Relaxed crystal structures

Gd2InGe2 (P4/mbm), relaxed in PBE:
{"group": "P4/mbm", "cell": {"a": 7.482, "c": 4.246}, "sites": [["Gd", "4g", 0.1784, 0.6784, 0], ["In", "2b", 0, 0, 0.5], ["Ge", "4h", 0.3796, 0.8796, 0.5]]}

Nd2Pt2Pb (P4/mbm), relaxed in PBE:
{"group": "P4/mbm", "cell": {"a": 8.044, "c": 3.816}, "sites": [["Nd", "4g", 0.1723, 0.6723, 0], ["Pb", "2b", 0, 0, 0.5], ["Pt", "4h", 0.3747, 0.8747, 0.5]]}

La2Pt2Sn (P4/mbm), relaxed in PBE:
{"group": "P4/mbm", "cell": {"a": 7.958, "c": 3.953}, "sites": [["La", "4g", 0.1751, 0.6751, 0], ["Sn", "2b", 0, 0, 0.5], ["Pt", "4h", 0.371, 0.871, 0.5]]}

La2Pt2Sb (P4/mbm), relaxed in PBE:
{"group": "P4/mbm", "cell": {"a": 7.841, "c": 4.074}, "sites": [["La", "4g", 0.1783, 0.6783, 0], ["Sb", "2b", 0, 0, 0.5], ["Pt", "4h", 0.3737, 0.8737, 0.5]]}

Y2Pt2Bi (P4/mbm), relaxed in PBE:
{"group": "P4/mbm", "cell": {"a": 8.01, "c": 3.605}, "sites": [["Y", "4g", 0.1674, 0.6674, 0], ["Bi", "2b", 0, 0, 0.5], ["Pt", "4h", 0.3745, 0.8745, 0.5]]}

Sm2Pt2Sb (P4/mbm), relaxed in PBE:
{"group": "P4/mbm", "cell": {"a": 7.882, "c": 3.777}, "sites": [["Sm", "4g", 0.1733, 0.6733, 0], ["Sb", "2b", 0, 0, 0.5], ["Pt", "4h", 0.3746, 0.8746, 0.5]]}

Tb2Au2Sn (P4/mbm), relaxed in PBE:
{"group": "P4/mbm", "cell": {"a": 7.932, "c": 3.816}, "sites": [["Tb", "4g", 0.1705, 0.6705, 0], ["Sn", "2b", 0, 0, 0.5], ["Au", "4h", 0.3727, 0.8727, 0.5]]}

La2Pd2Sn (P4/mbm), relaxed in PBE:
{"group": "P4/mbm", "cell": {"a": 7.924, "c": 3.994}, "sites": [["La", "4g", 0.1786, 0.6786, 0], ["Sn", "2b", 0, 0, 0.5], ["Pd", "4h", 0.3733, 0.8733, 0.5]]}
